Relaxed structures: amorphous SiO2/HfO2 with an oxide layer of 75% Ba and 25% Pa

Each slab has the added oxide between SiO2 below and HfO2 above. Learned potentials melted, quenched and relaxed it. DFT then relaxed only its middle, for up to 12 steps.

A slab (Ba6Hf24O107Pa2Si24), relaxed in r2SCAN:
163
Lattice="10.5 0 0 0 10.5 0 0 0 30" pbc="T T F"
O 2.121 7.28 5.339
O 0.8 4.905 5.355
O 3.674 9.359 5.645
O 4.831 1.484 5.749
O 0.813 2.128 5.701
O 10.127 7.461 5.71
O 3.021 3.514 5.816
Si 0.868 6.426 5.923
O 6.137 9.443 5.98
Si 1.425 3.586 6.104
O 0.05 10.174 6.114
Si 4.831 10.38 6.223
Si 3.241 7.932 6.311
Si 4.372 2.923 6.505
O 5.405 4.219 6.489
O 4.287 6.705 6.496
O 6.742 6.724 6.732
Si 9.913 8.779 6.664
Si 0.687 0.964 6.851
O 8.355 8.876 6.894
Si 6.857 8.357 6.976
Si 5.452 5.758 7.103
O 1.055 6.288 7.542
O 2.126 0.716 7.593
O 1.073 3.748 7.679
O 2.691 8.242 7.829
O 4.603 10.493 7.816
O 4.023 2.496 8.048
O 10.264 1.556 8.074
O 0.096 8.623 8.126
Si 3.498 0.993 8.446
Si 1.317 7.613 8.432
O 6.269 8.581 8.462
O 5.309 5.519 8.709
Si 0.381 2.865 8.834
O 9.523 3.604 9.387
Ba 8.173 0.775 9.509
O 9.225 6.231 9.63
O 1.513 7.196 9.922
O 3.489 0.987 10.036
O 7.195 4.502 9.966
O 1.238 2.562 10.14
Si 5.605 4.642 10.069
Si 6.192 8.487 10.137
O 9.231 9.111 10.145
O 5.15 3.092 10.27
Si 8.762 4.772 10.287
Si 9.061 7.612 10.519
O 4.726 7.901 10.559
O 6.285 10.007 10.652
O 7.372 7.507 10.832
Si 4.201 2.047 11.093
O 1.23 4.88 11.325
O 4.841 5.441 11.274
Si 1.206 6.493 11.335
Si 1.496 3.273 11.644
Si 4.213 6.878 11.716
O 10.249 7.195 11.761
O 7.761 1.155 11.856
O 3.087 2.934 11.857
O 8.916 4.738 11.862
O 5.024 1.136 12.116
O 2.614 6.887 12.093
Si 6.473 0.313 12.274
O 0.68 2.702 12.864
O 6.572 9.269 12.982
O 4.846 7.324 13.137
Ba 8.635 2.786 13.566
Ba 8.112 6.696 13.558
Si 5.438 8.621 13.929
O 6.599 1.025 14.046
O 6.686 4.695 14.142
O 4.435 9.732 14.463
O 6.067 7.852 15.219
O 4.5 2.809 15.439
Pa 5.497 0.937 15.723
Ba 1.799 2.18 15.729
O 8.704 8.619 15.72
Pa 5.678 4.611 15.869
O 9.918 3.233 16.234
O 0.529 7.868 16.314
Ba 2.966 8.32 16.258
O 7.226 2.759 16.364
O 0.263 0.038 16.507
O 4.023 5.679 16.57
O 7.235 5.905 16.605
Si 10.022 9.078 16.584
O 3.763 0.377 16.772
Hf 7.169 8.034 16.87
O 6.916 10.149 16.891
Si 8.648 2.904 17.141
Ba 0.219 5.723 17.726
O 8.87 1.604 18.185
O 9.412 9.368 18.191
O 8.569 4.086 18.338
O 8.502 7.144 18.3
O 1.941 1.642 18.425
O 5.476 1.655 18.423
O 2.268 4.266 18.408
O 2.344 7.018 18.354
O 5.709 7.116 18.351
O 5.554 4.421 18.45
O 2.016 9.61 18.604
Hf 0.361 0.359 18.747
Hf 3.73 5.633 18.694
Hf 7.068 0.438 18.837
O 5.384 9.676 18.788
Hf 3.686 0.43 18.884
Hf 7.173 5.703 18.912
Hf 5.454 3.045 20.038
Hf 1.936 3.091 19.988
O 0.237 7.154 20.047
Hf 2.022 8.148 20.041
O 0.14 1.826 20.136
Hf 9.029 3.031 20.137
Hf 5.469 8.21 20.143
Hf 9.078 8.2 20.051
O 3.717 1.914 20.268
O 7.24 1.911 20.251
O 3.843 7.046 20.298
O 7.239 7.083 20.444
O 7.415 9.675 20.376
O 0.18 4.301 20.453
O 3.794 4.408 20.476
O 7.236 4.414 20.527
O 0.164 9.69 20.471
O 3.67 9.625 20.562
O 1.991 3.255 22.163
O 5.488 3.256 22.165
O 8.99 3.251 22.167
O 1.99 8.503 22.179
O 5.488 8.504 22.179
O 8.989 8.5 22.178
O 1.99 0.529 22.367
O 5.493 0.529 22.369
O 8.991 0.524 22.372
O 1.99 5.781 22.364
O 5.495 5.781 22.369
O 8.992 5.779 22.365
Hf 0.241 4.666 22.649
Hf 3.741 4.669 22.649
Hf 7.243 4.667 22.652
Hf 0.242 9.915 22.663
Hf 3.741 9.916 22.663
Hf 7.239 9.914 22.665
Hf 1.992 2.005 23.748
Hf 5.491 2.005 23.75
Hf 8.992 2 23.751
Hf 1.991 7.248 23.758
Hf 5.493 7.25 23.76
Hf 8.992 7.247 23.758
O 0.244 3.295 24.12
O 3.737 3.297 24.12
O 7.237 3.293 24.122
O 0.241 8.542 24.134
O 3.74 8.542 24.134
O 7.236 8.541 24.136
O 0.241 0.857 24.181
O 3.741 0.858 24.179
O 7.241 0.855 24.184
O 0.24 6.101 24.18
O 3.741 6.102 24.178
O 7.246 6.1 24.183

A slab (Ba6Hf24O107Pa2Si24), relaxed in r2SCAN:
163
Lattice="10.5 0 0 0 10.5 0 0 0 30" pbc="T T F"
O 8.537 1.519 5.383
O 7.627 9.33 5.419
O 7.318 6.586 5.485
O 9.685 7.836 5.615
O 0.241 3.421 5.725
O 8.149 4.062 5.658
O 1.026 5.926 5.889
Si 9.214 2.897 6.042
O 5.529 4.662 6.03
Si 8.112 7.9 6.049
Si 7.677 0.293 6.113
Si 7.079 5.138 6.219
O 2.837 4.144 6.277
O 6.146 0.677 6.547
Si 1.261 4.443 6.527
Si 0.442 7.311 6.468
O 1.574 8.473 6.733
Si 4.309 4.074 6.955
O 4.557 2.524 7.268
O 8.451 0.153 7.531
O 9.367 2.627 7.64
O 7.882 7.853 7.67
O 7.405 5.312 7.811
Si 5.653 1.527 7.866
O 10.353 6.924 7.918
O 3.285 7.091 8.031
O 0.984 4.418 8.146
Si 2.449 8.462 8.117
Si 8.473 1.536 8.4
O 4.376 4.827 8.39
O 7.002 2.208 8.469
O 3.362 9.729 8.465
Si 7.291 6.694 8.659
O 5.745 7.101 8.807
Si 4.351 6.326 8.966
O 5.267 0.615 9.153
Si 0.113 7.547 9.417
O 1.438 8.453 9.37
Si 0.701 4.66 9.696
Si 4.078 10.229 9.831
O 8.956 1.477 9.949
O 7.928 6.59 10.13
O 0.456 6.189 10.231
O 9.537 8.474 10.165
O 9.945 3.889 10.287
O 2 4.207 10.488
O 3.943 6.005 10.495
O 4.655 9.014 10.747
O 3.284 0.775 10.766
Si 8.848 2.89 10.881
O 7.36 3.368 11.001
Si 8.417 7.79 11.172
Si 3.29 4.734 11.314
O 7.167 8.863 11.349
O 4.122 3.272 11.397
Ba 6.584 1.121 11.647
Si 3.249 1.945 11.948
Si 5.664 8.452 11.977
O 9.285 2.362 12.388
O 1.825 2.2 12.529
O 5.741 7.024 12.609
O 9.085 7.412 12.553
O 3.028 5.192 12.794
Ba 0.439 5.335 13.043
O 4.325 1.4 13.098
O 5.419 9.591 13.149
O 8.324 4.677 13.442
Ba 5.588 4.591 13.571
Si 8.502 3.115 13.711
Ba 0.438 0.72 13.944
O 7.168 2.265 14.008
Si 4.33 10.498 13.982
O 2.83 9.934 14.145
O 9.66 2.872 14.855
Ba 8.114 7.186 14.92
O 10.316 6.011 15.447
O 4.844 0.166 15.492
O 2.067 1.53 16.042
O 7.741 4.707 16.118
O 1.465 8.44 16.151
O 9.275 10.093 16.375
O 4.689 3.889 16.531
Hf 9.762 4.127 16.5
Pa 2.754 10.015 16.502
O 1.358 4.294 16.638
Ba 7.129 1.166 16.652
O 5.591 6.721 16.949
O 2.971 6.392 17.047
Hf 0.954 6.621 17.016
Pa 2.916 3.035 17.344
Hf 6.36 4.863 17.409
Si 4.221 7.122 17.716
O 4.046 8.747 17.838
Si 9.89 9.604 17.765
O 9.364 2.707 17.853
O 9.858 7.958 17.878
O 3.64 0.806 17.985
O 9.797 5.478 17.964
O 0.952 10.092 18.174
O 6.634 3.161 18.377
O 6.254 10.242 18.875
O 7.406 5.874 18.956
O 1.336 3.039 19.07
O 1.169 6.524 19.138
O 9.161 10.166 19.138
O 4.05 3.129 19.312
O 4.338 6.599 19.291
Hf 9.49 6.654 19.567
Hf 4.26 10.146 19.68
Hf 9.666 2.869 19.775
Hf 6.082 2.918 20.211
O 2.735 8.807 20.221
O 7.926 1.848 20.322
Hf 6.234 6.747 20.312
O 7.922 7.996 20.294
Hf 1.051 10.051 20.263
Hf 7.498 10.085 20.303
O 2.707 0.839 20.438
Hf 2.441 6.728 20.534
Hf 2.506 2.925 20.616
O 9.815 4.776 20.642
O 5.271 1.175 20.811
O 0.114 1.375 20.807
O 5.674 4.824 20.843
O 0.107 8.274 20.801
O 5.359 8.571 20.785
O 2.769 4.865 20.983
O 1.321 3.082 22.433
O 6.569 3.087 22.412
O 1.32 6.586 22.436
O 6.567 6.591 22.415
O 1.321 10.088 22.434
O 6.566 10.097 22.411
O 4.04 3.089 22.616
O 9.294 3.083 22.62
O 4.037 6.59 22.612
O 9.294 6.587 22.623
O 4.037 10.09 22.614
O 9.293 10.086 22.618
Hf 5.157 1.34 22.895
Hf 10.412 1.335 22.915
Hf 5.155 4.84 22.896
Hf 10.409 4.835 22.917
Hf 5.154 8.341 22.893
Hf 10.41 8.338 22.917
Hf 2.576 3.086 24.015
Hf 7.817 3.085 24.001
Hf 2.576 6.588 24.015
Hf 7.817 6.588 24.002
Hf 2.576 10.088 24.016
Hf 7.817 10.088 23.999
O 1.28 1.339 24.392
O 3.725 1.337 24.432
O 6.524 1.344 24.371
O 8.966 1.334 24.434
O 1.279 4.837 24.392
O 3.723 4.839 24.43
O 6.524 4.842 24.369
O 8.963 4.835 24.433
O 1.28 8.339 24.392
O 3.724 8.338 24.431
O 6.524 8.347 24.365
O 8.964 8.338 24.435

A slab (Ba6Hf24O107Pa2Si24), relaxed in r2SCAN:
163
Lattice="10.5 0 0 0 10.5 0 0 0 30" pbc="T T F"
O 0.289 7.352 5.421
O 8.168 8.371 5.42
O 7.539 0.433 5.579
O 8.546 5.795 5.629
O 2.95 8.216 5.626
O 5.524 9.154 5.551
O 7.878 3.098 5.955
Si 9.219 7.242 5.954
Si 7.068 9.426 6.021
O 3.415 0.221 6.281
O 9.895 1.526 6.348
O 10.325 4.081 6.326
Si 1.636 7.568 6.347
Si 4.06 9.236 6.28
Si 8.732 4.411 6.447
Si 8.265 1.59 6.456
O 1.94 2.366 6.474
Si 0.412 2.685 6.891
O 2.099 6.208 7.12
Si 2.875 1.327 7.325
O 1.203 8.597 7.537
O 9.375 7.399 7.571
O 7.112 9.356 7.653
O 4.313 8.902 7.832
O 7.849 1.303 8.035
O 4.19 2.051 7.971
O 8.316 4.594 7.991
Si 10.303 8.498 8.335
O 9.588 9.929 8.285
O 1.874 0.763 8.515
O 0.317 2.795 8.52
O 5.764 4.244 8.52
O 3.12 4.274 8.545
Si 2.657 5.803 8.595
Si 8.041 10.284 8.621
Si 4.426 3.384 8.874
O 3.954 6.67 9.051
Si 7.232 4.465 9.158
Si 4.37 8.279 9.306
Si 0.855 1.545 9.526
O 1.518 5.945 9.765
O 7.324 5.89 9.906
O 10.496 8.088 9.869
O 5.743 8.201 10.12
O 3.479 9.415 10.134
O 7.609 9.988 10.148
O 7.541 3.365 10.342
O 4.439 3.131 10.443
O 10.214 1.291 10.557
O 2.184 1.43 10.698
Si 0.506 6.806 10.689
Si 3.071 0.124 11.142
O 9.749 5.863 11.121
Si 6.832 8.911 11.139
Si 8.147 6.182 11.261
O 7.903 7.719 11.597
O 4.292 0.967 11.885
Si 4.441 2.612 11.962
Si 7.403 3.463 11.959
O 1.195 7.347 12.036
O 2.347 9.791 12.334
O 7.576 5.071 12.354
Ba 0.76 2.653 12.524
O 5.94 3.024 12.493
O 6.206 9.424 12.487
O 8.526 2.582 12.736
O 3.41 3.354 12.938
Si 1.786 8.447 13.073
O 2.944 7.726 13.913
Ba 4.561 5.458 14.067
O 0.629 9.035 14.096
Ba 4.564 10.018 14.237
Si 8.641 2.03 14.309
O 9.465 0.614 14.351
O 1.566 1.043 14.423
O 7.129 2.004 14.818
Si 0.434 0.006 14.879
O 9.622 3.128 15.017
O 9.372 6.296 15.665
Ba 2.412 2.525 16.337
Ba 1.592 7.401 16.299
Ba 7.745 8.148 16.331
Hf 9.543 4.58 16.436
O 3.796 5.923 16.374
O 4.78 8.641 16.396
O 4.858 3.59 16.502
O 0.514 10.162 16.462
O 4.575 0.858 16.597
Pa 6.328 2.144 16.841
O 7.586 0.462 16.953
O 0.967 4.749 16.986
O 7.646 4.143 17.095
Hf 4.534 9.738 17.919
Pa 4.352 5.253 18.176
O 2.538 9.094 18.285
O 9.419 8.951 18.435
O 2.115 1.238 18.472
O 6.29 6.338 18.495
O 6.401 8.941 18.464
O 9.656 3.785 18.631
Hf 0.736 10.229 18.611
O 9.517 6.212 18.667
O 2.414 6.436 18.659
O 6.043 0.994 18.817
O 9.588 1.024 18.758
O 2.843 3.849 18.948
O 5.812 3.776 19.028
Hf 7.888 10.303 18.982
Hf 7.817 4.928 19.066
Hf 0.884 4.99 19.084
O 4.395 8.86 19.995
Hf 6.115 7.691 20.139
Hf 9.564 7.677 20.137
Hf 2.638 7.816 20.114
Hf 2.43 2.225 20.178
Hf 9.636 2.401 20.213
O 0.814 8.829 20.158
Hf 6.139 2.282 20.322
O 0.839 3.544 20.495
O 7.882 3.512 20.461
O 4.371 6.347 20.521
O 7.864 8.829 20.486
O 0.812 0.998 20.672
O 7.825 1.045 20.679
O 4.268 1.51 20.69
O 0.774 6.329 20.664
O 7.789 6.289 20.656
O 2.565 2.263 22.332
O 6.061 2.26 22.331
O 9.564 2.258 22.331
O 2.557 7.511 22.327
O 6.064 7.509 22.329
O 9.566 7.508 22.329
O 2.563 4.985 22.522
O 6.064 4.983 22.522
O 9.564 4.98 22.518
O 2.564 10.237 22.523
O 6.064 10.233 22.521
O 9.564 10.232 22.52
Hf 0.815 0.853 22.814
Hf 4.314 0.853 22.815
Hf 7.814 0.851 22.813
Hf 0.813 6.102 22.811
Hf 4.313 6.1 22.81
Hf 7.815 6.1 22.811
Hf 2.563 3.517 23.915
Hf 6.063 3.515 23.914
Hf 9.564 3.516 23.913
Hf 2.562 8.765 23.911
Hf 6.063 8.766 23.91
Hf 9.564 8.765 23.912
O 0.814 2.225 24.286
O 4.314 2.226 24.287
O 7.813 2.224 24.283
O 0.811 4.667 24.34
O 4.313 4.667 24.34
O 7.815 4.666 24.341
O 0.813 7.474 24.285
O 4.309 7.475 24.278
O 7.815 7.474 24.281
O 0.812 9.916 24.341
O 4.314 9.915 24.34
O 7.813 9.915 24.34

A slab (Ba6Hf24O107Pa2Si24), relaxed in r2SCAN:
163
Lattice="10.5 0 0 0 10.5 0 0 0 30" pbc="T T F"
O 8.62 4.161 5.354
O 5.714 4.137 5.547
O 0.747 5.16 5.512
O 2.702 7.331 5.64
O 5.277 7.773 5.826
O 3.892 2.138 5.974
Si 7.195 4.681 6.025
O 7.341 6.293 5.963
Si 10.064 4.243 6.174
Si 2.022 5.938 6.229
O 3.81 9.864 6.151
O 3.202 4.806 6.263
Si 4.367 3.67 6.397
Si 3.845 8.242 6.394
O 0.061 2.708 6.523
O 7.486 8.92 6.612
Si 6.628 7.547 6.68
O 9.301 0.423 6.793
Si 3.911 0.792 6.932
Si 8.727 9.537 7.443
O 9.757 8.275 7.526
Si 9.943 1.676 7.647
O 7.202 4.192 7.562
O 9.688 4.899 7.625
O 1.394 6.51 7.612
O 2.667 0.768 7.943
O 5.21 1.019 7.928
O 4.679 3.568 7.986
O 3.847 7.892 7.998
O 6.277 7.185 8.247
Si 0.535 7.675 8.332
Si 8.517 4.153 8.482
O 8.979 2.593 8.599
O 1.433 8.998 8.576
O 0.371 0.977 8.779
Si 5.148 2.332 8.915
O 8.257 10.079 8.894
Si 1.675 0.043 8.98
Si 4.896 7.31 9.105
O 6.492 2.695 9.801
O 4.346 5.926 9.8
O 0.08 7.138 9.751
O 8.545 4.855 9.927
O 4.381 1.772 10.259
O 5.048 8.369 10.306
O 2.068 0.02 10.537
Si 8.169 10.302 10.547
Si 5.861 1.782 11.046
O 2.008 5.842 11.041
O 6.66 0.385 11.056
O 9.276 0.748 11.107
Si 3.609 5.643 11.247
Si 0.733 6.842 11.183
O 8.26 8.832 11.244
Ba 10.488 2.745 11.372
Si 8.566 5.317 11.513
O 7.422 6.452 11.751
O 3.811 4.19 11.907
O 10.054 6.007 11.888
O 1.272 8.24 11.868
Si 4.78 8.244 11.902
Si 2.108 9.663 11.912
O 4.175 6.78 12.254
O 3.667 9.356 12.3
O 5.592 2.379 12.517
O 8.427 4.074 12.465
Si 7.693 7.939 12.461
O 6.127 8.476 12.742
O 1.503 0.069 13.077
Si 4.285 3.217 13.164
O 3.205 2.029 13.478
O 0.593 2.491 13.748
O 8.472 7.724 13.812
Si 1.751 1.449 14.034
Ba 5.933 0.258 14.372
O 4.733 4.011 14.454
Ba 7.236 5.451 14.579
O 8.132 10.164 15.139
Ba 0.845 8.668 15.16
O 1.593 0.796 15.492
Ba 9.261 1.842 15.723
O 6.701 2.419 15.658
O 6.291 8.342 15.918
O 3.003 7.673 15.954
O 4.021 10.385 16.139
Hf 5.243 3.331 16.531
O 9.601 7.029 16.515
Hf 8.246 8.718 16.473
O 3.2 2.837 16.561
O 6.046 5.162 16.666
Hf 4.555 8.516 16.772
O 9.836 9.946 16.961
Ba 2.779 5.583 17.354
Pa 2.746 1.023 17.489
O 5.05 1.794 18.046
O 0.675 1.891 17.993
O 0.585 4.735 18.188
O 4.77 7.102 18.237
Hf 9.5 5.967 18.264
O 7.723 7.077 18.285
O 7.77 9.567 18.368
O 8.103 1.602 18.493
O 4.703 4.28 18.489
O 8.052 4.49 18.47
O 4.666 9.671 18.545
O 1.345 9.914 18.544
Hf 9.89 0.399 18.728
Hf 6.236 5.698 18.735
Hf 6.356 0.515 18.929
O 2.846 1.996 19.533
O 2.616 7.278 19.625
O 9.946 7.339 19.634
Pa 0.997 3.323 19.843
Hf 4.543 3.063 20.026
Hf 8.07 3.113 20.017
Hf 4.405 8.265 20.025
Hf 7.924 8.287 20.012
Hf 1.213 8.566 20.052
O 9.873 1.985 20.23
O 6.293 1.934 20.336
O 6.228 7.168 20.31
O 9.742 9.735 20.416
O 2.816 4.353 20.491
O 6.336 4.456 20.463
O 9.731 4.511 20.492
O 6.394 9.722 20.525
O 2.889 9.614 20.631
O 4.556 3.289 22.15
O 1.058 3.283 22.152
O 8.065 3.283 22.152
O 1.061 8.532 22.16
O 4.56 8.537 22.158
O 8.069 8.532 22.161
O 4.559 0.562 22.349
O 4.561 5.815 22.345
O 8.062 5.812 22.35
O 1.057 0.56 22.355
O 8.061 0.559 22.354
O 1.06 5.811 22.353
Hf 2.81 4.7 22.634
Hf 6.31 4.702 22.633
Hf 9.811 4.698 22.638
Hf 2.807 9.949 22.642
Hf 6.309 9.95 22.642
Hf 9.811 9.947 22.646
Hf 1.058 2.038 23.74
Hf 4.558 2.038 23.734
Hf 8.059 2.036 23.738
Hf 1.061 7.284 23.744
Hf 4.562 7.285 23.74
Hf 8.064 7.282 23.743
O 2.807 3.333 24.108
O 6.307 3.332 24.104
O 9.808 3.332 24.114
O 2.809 8.581 24.116
O 6.312 8.581 24.114
O 9.814 8.579 24.123
O 2.809 0.892 24.165
O 6.307 0.892 24.162
O 9.807 0.89 24.168
O 2.814 6.138 24.162
O 6.311 6.139 24.161
O 9.81 6.137 24.166

A slab (Ba6Hf24O107Pa2Si24), relaxed in r2SCAN:
163
Lattice="10.5 0 0 0 10.5 0 0 0 30" pbc="T T F"
O 6.755 5.609 5.465
O 3.919 6.022 5.455
O 9.316 6.219 5.472
O 10.026 8.776 5.471
O 8.464 3.611 5.639
O 1.366 6.71 5.637
O 8.96 0.891 5.854
Si 8.218 5.173 6.038
Si 10.4 7.28 6.039
Si 5.292 5.45 6.138
O 2.693 2.35 6.152
O 5.055 3.831 6.206
O 0.951 0.298 6.319
Si 9.948 10.167 6.321
Si 2.692 6.386 6.489
Si 8.991 2.382 6.558
O 4.995 1.237 6.846
Si 4.161 2.634 6.823
O 0.071 2.704 6.83
Si 1.38 1.749 6.917
O 3.12 7.67 7.383
O 5.401 6.365 7.505
O 5.299 9.043 7.457
O 2.547 5.173 7.582
O 8.339 5.241 7.657
O 10.437 7.407 7.67
O 9.418 9.768 7.82
O 8.08 2.36 7.912
Si 5.199 0.071 7.972
Si 4.609 7.704 8.04
O 3.86 3.095 8.345
O 1.715 1.569 8.48
O 6.625 0.3 8.68
Si 9.597 8.398 8.669
Si 3.162 4.442 8.91
O 8.208 7.57 8.939
O 3.906 0.121 8.95
Si 7.382 1.65 9.145
Si 8.342 5.941 9.098
Si 2.534 0.713 9.588
O 1.683 9.813 9.571
O 9.822 5.586 9.698
O 4.593 7.821 9.678
O 1.805 4.284 9.766
O 4.035 5.418 9.835
O 6.433 2.749 9.853
O 7.262 5.294 10.138
O 10.163 8.502 10.185
O 8.432 1.095 10.271
O 10.216 3.049 10.262
Si 0.367 4.552 10.481
Si 3.667 6.811 10.606
O 2.118 7.374 10.555
Si 1.236 8.738 10.631
Si 6.883 3.897 10.945
O 2.739 1.357 10.999
Si 9.297 2.173 11.208
Ba 7.536 9.353 11.597
O 8.142 3.203 11.749
O 5.688 4.196 11.959
O 0.507 5.006 11.987
O 10.137 1.164 12.137
O 1.198 9.323 12.133
O 4.012 6.665 12.161
Si 0.464 0.033 13.003
Ba 3.818 1.843 13.125
O 5.958 10.402 13.363
Pa 5.492 5.738 13.573
O 6.286 7.835 13.566
O 9.694 9.657 13.606
Ba 1.272 6.268 13.881
O 1.472 0.668 14.039
O 7.354 5.301 14
Si 6.217 9.236 14.418
O 8.368 2.147 14.521
O 2.395 3.863 14.494
O 5.23 3.863 14.864
Hf 7.375 3.544 15.216
O 7.678 9.32 15.199
Si 9.326 9.301 15.175
O 4.215 6.265 15.325
O 9.82 7.752 15.41
Ba 0.161 2.409 15.601
O 5.183 9.146 15.685
O 9.096 4.593 15.875
Hf 3.359 4.361 16.029
O 9.888 10.335 16.242
O 1.968 5.628 16.66
Hf 4.862 7.546 16.797
Pa 8.888 6.336 16.904
O 6.656 6.454 16.936
O 7.047 2.864 17.011
O 2.73 2.874 17.302
O 3.098 7.864 17.575
Ba 1.746 10.133 17.558
Ba 7.303 0.037 17.669
O 10.309 5.59 18.349
O 8.399 7.802 18.285
Hf 1.706 6.577 18.514
O 0.553 8.225 18.608
O 5.466 1.562 18.654
O 0.753 1.986 18.668
O 5.207 4.975 18.724
O 5.569 8.212 18.652
Si 2.04 3.004 18.796
Hf 6.632 3.24 18.904
O 7.932 4.939 18.93
O 2.151 4.613 19.186
Hf 6.813 6.622 19.259
O 8.198 2.311 19.64
O 8.809 10.201 19.58
O 3.295 10.12 19.687
O 3.041 2.627 20.025
O 3.136 6.765 20.029
Hf 9.714 8.502 20.12
Hf 9.868 1.393 20.238
Hf 4.472 1.178 20.269
Hf 3.997 4.856 20.302
Hf 9.616 5.122 20.269
Hf 4.286 8.493 20.253
O 8.343 6.844 20.572
O 5.5 3.245 20.733
O 0.423 6.598 20.692
O 0.076 3.327 20.764
O 5.52 6.611 20.787
O 5.611 10.053 20.797
O 0.432 10.155 20.785
O 4.393 1.426 22.385
O 9.643 1.431 22.382
O 4.397 4.927 22.385
O 9.646 4.932 22.384
O 4.399 8.432 22.388
O 9.65 8.424 22.386
O 1.668 1.426 22.578
O 6.917 1.427 22.582
O 1.672 4.927 22.58
O 6.921 4.928 22.579
O 1.677 8.426 22.579
O 6.924 8.425 22.581
Hf 0.554 3.177 22.866
Hf 5.803 3.177 22.869
Hf 0.556 6.677 22.869
Hf 5.807 6.676 22.869
Hf 0.556 10.175 22.865
Hf 5.804 10.175 22.87
Hf 3.139 1.425 23.967
Hf 8.388 1.427 23.967
Hf 3.139 4.924 23.969
Hf 8.391 4.927 23.968
Hf 3.142 8.425 23.97
Hf 8.393 8.425 23.969
O 4.43 3.176 24.337
O 9.681 3.179 24.335
O 4.434 6.674 24.338
O 9.684 6.676 24.341
O 4.434 10.177 24.343
O 9.683 10.178 24.333
O 1.99 3.174 24.395
O 7.24 3.178 24.396
O 1.993 6.676 24.399
O 7.244 6.676 24.398
O 1.992 10.174 24.394
O 7.242 10.175 24.395

A slab (Ba6Hf24O107Pa2Si24), relaxed in r2SCAN:
163
Lattice="10.5 0 0 0 10.5 0 0 0 30" pbc="T T F"
O 10.09 9.16 5.324
O 9.346 1.275 5.408
O 10.116 6.56 5.393
O 9.196 4.045 5.54
O 2.081 8.043 5.633
Si 0.441 7.893 5.905
O 7.469 5.895 6.074
Si 9.2 10.285 6.1
Si 9.087 5.543 6.185
O 4.703 9.292 6.224
O 7.614 9.796 6.196
Si 9.341 2.633 6.329
O 5.853 1.203 6.39
O 4.55 5.86 6.38
Si 3.198 8.731 6.705
Si 6.062 10.117 6.735
Si 6.083 5.442 6.847
O 5.995 3.833 6.851
O 0.166 2.857 7.231
Si 6.465 2.39 7.333
O 8.076 2.392 7.309
O 2.293 9.936 7.3
O 0.282 7.858 7.547
O 10.027 10.475 7.505
O 1.754 5.787 7.648
Si 3.392 6.002 7.582
O 9.614 5.577 7.761
O 3.493 7.612 7.858
Si 1.002 10.329 8.199
O 6.267 6.156 8.29
Si 0.398 6.431 8.357
O 6.15 9.936 8.352
O 3.85 4.76 8.551
O 1.461 1.271 8.781
Si 0.568 2.601 8.773
O 6.029 2.026 8.851
Si 6.293 0.563 9.513
O 1.307 3.803 9.491
O 0.755 9.438 9.545
O 9.701 2.271 9.605
Si 6.798 6.264 9.793
O 0.708 6.354 9.933
O 7.815 0.399 9.991
O 8.368 6.732 9.964
O 7.145 4.839 10.627
O 5.225 0.648 10.737
Si 8.926 1.35 10.66
Ba 4.34 3.764 10.74
Si 0.949 4.893 10.652
O 5.827 7.022 10.89
O 9.874 4.56 11.086
Si 8.597 5.532 11.106
Si 0.433 9.588 11.114
O 10.039 0.438 11.424
O 10.163 8.317 11.738
O 8.217 2.286 11.758
O 1.954 4.612 11.822
O 1.8 9.77 11.925
O 7.62 8.601 11.973
Si 6.164 7.973 12.201
O 4.945 9.063 12.174
Si 5.182 0.203 12.319
O 8.653 6.271 12.548
Si 8.927 7.917 12.715
O 6.615 0.485 12.998
Si 7.306 2.014 13.144
O 3.919 0.626 13.201
Ba 0.185 2.886 13.205
O 6.044 2.988 13.151
Pa 2.789 9.011 13.65
O 6.136 7.477 13.735
O 2.212 6.934 13.788
O 9.107 8.254 14.239
O 8.405 1.955 14.298
O 3.614 4.821 14.871
Si 2.276 5.757 14.908
O 0.928 4.81 15.016
O 1.604 9.646 15.035
Ba 4.561 2.437 15.183
O 4.247 8.586 15.197
Si 5.689 7.836 15.302
O 0.966 1.931 15.379
Ba 9.579 10.372 15.628
O 5.772 6.348 15.902
Ba 8.637 6.335 16.171
O 2.489 6.42 16.405
O 6.554 8.737 16.355
Hf 0.995 3.391 16.549
Hf 4.267 5.477 16.899
O 9.547 3.788 17.014
O 5.652 3.924 17.072
O 2.882 3.621 17.218
O 10.079 8.149 17.219
Ba 2.359 8.745 17.55
O 4.641 7.224 18.17
Hf 6.053 8.678 18.425
O 0.861 2.405 18.558
O 7.759 7.502 18.628
O 4.538 10.023 18.681
O 7.784 10.073 18.708
O 0.464 10.169 18.708
O 7.747 4.957 18.828
O 0.866 4.907 18.889
Hf 9.42 8.806 18.906
Hf 5.982 3.738 18.985
O 4.169 4.946 18.957
Pa 9.453 3.569 19.088
O 7.431 2.354 19.236
Hf 2.614 3.509 19.284
O 4.537 2.395 19.398
O 2.461 7.308 20.019
Hf 4.129 0.62 20.326
Hf 0.794 0.784 20.301
Hf 7.708 6.339 20.322
Hf 4.268 6.455 20.305
O 9.71 7.313 20.254
Hf 7.851 0.736 20.375
Hf 0.892 6.192 20.426
O 5.966 7.579 20.384
O 2.423 1.98 20.537
O 9.6 1.992 20.527
O 9.464 4.872 20.848
O 6.029 4.955 20.77
O 2.468 10.039 20.836
O 9.464 10.002 20.839
O 2.526 4.839 20.893
O 6.028 10.462 20.868
O 0.752 0.804 22.492
O 4.263 0.798 22.496
O 7.763 0.803 22.494
O 4.263 6.048 22.491
O 0.747 6.051 22.489
O 7.751 6.054 22.492
O 0.752 3.528 22.683
O 4.255 3.522 22.68
O 7.753 3.527 22.684
O 0.758 8.778 22.678
O 4.26 8.775 22.684
O 7.759 8.776 22.689
Hf 2.504 4.641 22.97
Hf 6.004 4.645 22.975
Hf 9.501 4.646 22.973
Hf 2.508 9.894 22.975
Hf 6.011 9.894 22.978
Hf 9.508 9.898 22.976
Hf 0.753 2.061 24.074
Hf 4.256 2.06 24.075
Hf 7.755 2.06 24.075
Hf 0.754 7.311 24.069
Hf 4.257 7.308 24.072
Hf 7.757 7.308 24.076
O 2.505 0.769 24.443
O 6.012 0.77 24.447
O 9.508 0.77 24.449
O 2.505 6.019 24.434
O 6.006 6.019 24.448
O 9.502 6.02 24.444
O 2.504 3.21 24.5
O 6.001 3.211 24.504
O 9.503 3.212 24.502
O 2.505 8.458 24.5
O 6.005 8.46 24.506
O 9.511 8.461 24.502
